Relaxed surfaces of Hf4N2C (C2/c)

Miller indices refer to the conventional cell with roughly a = 6.4 Å, b = 12.9 Å, c = 5.6 Å, beta = 125.2°. A slab's termination, or an adsorbate's site, needn't be the most stable one. Unless it was free, the lattice is the bulk crystal's, which may come from another functional.

A (001) slab (4 C, 16 Hf and 8 N atoms), relaxed in r2SCAN:
28
Lattice="6.4083 0 0 -3.2042 6.4677 0 0 0 22.0266" pbc="T T F"
C 2.409 0.818 7.46
N -0.819 4.04 7.504
N 2.386 4.026 7.548
Hf 0.706 5.601 7.611
Hf 0.862 2.499 7.689
Hf 3.952 2.459 7.684
Hf -2.367 5.603 7.681
Hf 2.406 0.805 9.807
N 0.809 2.416 9.849
Hf 5.642 0.831 9.932
N 4.003 2.458 9.855
Hf -0.811 4.048 9.896
Hf 2.437 4.026 9.902
C -2.403 5.654 9.861
Hf 0.785 2.442 12.124
Hf 4.033 2.42 12.13
Hf -2.42 5.636 12.095
C 5.625 0.814 12.165
N -0.781 4.01 12.172
N 2.413 4.052 12.177
Hf 0.816 5.662 12.22
Hf 5.589 0.864 14.345
Hf -0.73 4.009 14.342
Hf 2.36 3.969 14.338
Hf 2.516 0.867 14.416
N 0.836 2.442 14.478
N 4.041 2.428 14.522
C 0.813 5.65 14.566

A (001) slab with CO added as an adsorbate (5 C, 16 Hf, 8 N and 1 O atoms), relaxed in r2SCAN with the first 14 atoms held:
30
Lattice="6.4083 0 0 -3.2042 6.4677 0 0 0 22.0266" pbc="T T F"
C 2.409 0.818 6.21
N -0.819 4.04 6.254
N 2.386 4.026 6.298
Hf 0.862 2.499 6.439
Hf 3.952 2.459 6.434
Hf -2.367 5.603 6.431
Hf 0.706 5.601 6.361
Hf 2.406 0.805 8.557
N 0.809 2.416 8.599
N 4.003 2.458 8.605
Hf -0.811 4.048 8.646
C -2.403 5.654 8.611
Hf 5.642 0.831 8.682
Hf 2.437 4.026 8.652
C 5.611 0.805 10.923
Hf 0.783 2.445 10.873
Hf 4.051 2.442 10.865
Hf -2.425 5.617 10.891
Hf 0.811 5.638 10.922
N -0.777 4.01 10.964
N 2.409 4.048 10.967
Hf 2.448 0.828 13.122
Hf 5.598 0.85 13.067
N 4 2.349 13.138
N 0.821 2.49 13.167
Hf 2.403 4.032 13.165
Hf -0.791 4.072 13.175
C 0.795 5.658 13.254
C -2.396 5.739 13.374
O 3.99 4.701 14.421
